Relaxed point defects in Sc4Ta4Hf8C15 (P2/m)

Each is one defect in a periodic cell, named by the atoms that it adds and removes. Nearby atoms may have rearranged, and its site needn't be the most stable one. Unless it was free, the lattice is the bulk crystal's, which may come from another functional.

O in place of one C atom (C59Hf32OSc16Ta16), relaxed in r2SCAN:
124
Lattice="5.6114 -6.4843 0.0074 11.2228 0 0.0147 20.6031 0 21.3452" pbc="T T T"
O 5.615 -6.482 0.008
C 11.225 -6.483 0.015
C 5.614 -3.286 0.009
C 11.225 -3.196 0.016
Sc 9.444 -6.483 1.443
Sc 12.119 -4.863 1.378
Sc 6.507 -4.847 1.382
Sc 9.434 -3.246 1.443
Sc 15.045 -3.235 1.45
Sc 6.508 -1.619 1.371
Sc 12.118 -1.635 1.39
Sc 15.038 -6.483 1.462
C 10.306 -1.607 2.745
C 13.135 -6.483 2.757
C 18.73 -6.483 2.758
C 10.303 -4.861 2.77
C 15.917 -4.875 2.753
C 7.515 -3.246 2.755
C 13.126 -3.236 2.763
C 4.691 -1.621 2.762
Ta 11.251 -6.483 4.016
Ta 16.863 -6.483 4.02
Ta 8.426 -4.859 3.98
Ta 14.035 -4.861 3.987
Ta 11.25 -3.248 4.019
Ta 16.861 -3.234 4.027
Ta 8.424 -1.621 3.979
Ta 14.037 -1.622 3.988
C 14.988 -6.483 5.275
C 20.595 -6.483 5.28
C 12.177 -4.861 5.264
C 17.788 -4.862 5.273
C 9.376 -3.24 5.265
C 14.988 -3.242 5.272
C 6.566 -1.621 5.256
C 12.176 -1.62 5.265
Hf 13.115 -6.483 6.636
Hf 18.727 -6.483 6.644
Hf 15.917 -4.863 6.644
Hf 13.115 -3.241 6.638
Hf 18.726 -3.242 6.645
Hf 10.305 -1.619 6.636
Hf 15.918 -1.62 6.647
Hf 21.529 -4.862 6.654
C 16.853 -6.483 7.98
C 22.463 -6.483 7.987
C 14.047 -4.862 7.976
C 19.658 -4.862 7.983
C 11.241 -3.241 7.973
C 16.852 -3.241 7.98
C 14.047 -1.62 7.976
C 19.659 -1.62 7.984
Hf 14.981 -6.483 9.333
Hf 20.593 -6.483 9.34
Hf 17.787 -4.862 9.335
Hf 23.399 -4.862 9.343
Hf 14.981 -3.242 9.332
Hf 20.592 -3.241 9.34
Hf 12.176 -1.62 9.328
Hf 17.787 -1.62 9.336
C 18.721 -6.483 10.685
C 24.332 -6.483 10.691
C 15.915 -4.862 10.681
C 21.526 -4.862 10.688
C 13.109 -3.241 10.677
C 18.721 -3.241 10.684
C 15.915 -1.62 10.681
C 21.526 -1.62 10.688
Hf 22.46 -6.483 12.036
Hf 28.072 -6.483 12.044
Hf 19.654 -4.862 12.033
Hf 25.265 -4.862 12.041
Hf 16.849 -3.242 12.029
Hf 22.46 -3.241 12.036
Hf 14.042 -1.62 12.026
Hf 19.654 -1.62 12.034
C 20.589 -6.483 13.389
C 26.2 -6.483 13.396
C 17.782 -4.862 13.385
C 23.394 -4.862 13.393
C 20.589 -3.241 13.388
C 26.2 -3.241 13.396
C 17.783 -1.62 13.386
C 23.394 -1.62 13.393
Hf 24.326 -6.483 14.732
Hf 29.937 -6.483 14.74
Hf 21.523 -4.862 14.723
Hf 27.136 -4.863 14.733
Hf 18.715 -3.241 14.723
Hf 24.326 -3.242 14.731
Hf 15.912 -1.62 14.715
Hf 21.524 -1.619 14.725
C 22.457 -6.483 16.096
C 28.065 -6.483 16.101
C 25.265 -4.862 16.103
C 30.875 -4.861 16.112
C 22.454 -3.24 16.096
C 28.065 -3.242 16.104
C 19.654 -1.62 16.096
C 25.264 -1.621 16.105
Ta 20.58 -3.248 17.343
Ta 26.192 -3.234 17.35
Ta 26.19 -6.483 17.356
Ta 31.802 -6.483 17.36
Ta 23.404 -4.859 17.381
Ta 29.018 -4.861 17.389
Ta 23.406 -1.621 17.381
Ta 29.015 -1.622 17.388
C 24.323 -6.483 18.618
C 29.918 -6.483 18.619
C 27.136 -4.875 18.624
C 32.75 -4.861 18.607
C 24.316 -3.246 18.606
C 29.927 -3.236 18.613
C 21.525 -1.607 18.616
C 27.139 -1.621 18.599
Sc 33.609 -6.483 19.933
Sc 22.397 -3.247 19.919
Sc 28.009 -3.235 19.926
Sc 22.404 0 19.906
Sc 30.934 -4.863 19.998
Sc 25.324 -4.847 19.979
Sc 25.323 -1.619 19.99
Sc 30.935 -1.635 19.986
